Relaxed structures: Pd3In7 with Au on 1 of 6 Pd sites

The cell and atoms relaxed within their starting symmetry. The learned potential PET-MAD chose the sites of any additives.

The crystal (AuIn14Pd5), relaxed in r2SCAN:
{"group": "I4mm", "cell": {"a": 9.531, "c": 9.548}, "sites": [["Au", "2a", 0, 0, 0.6567], ["In", "4b", 0, 0.5, 0.2488], ["In", "8c", 0.162, 0.162, 0.163], ["In", "8c", 0.1659, 0.1659, 0.842], ["In", "8d", 0, 0.2533, 0.4931], ["Pd", "2a", 0, 0, 0.3507], ["Pd", "8d", 0, 0.3474, 0.0005]]}
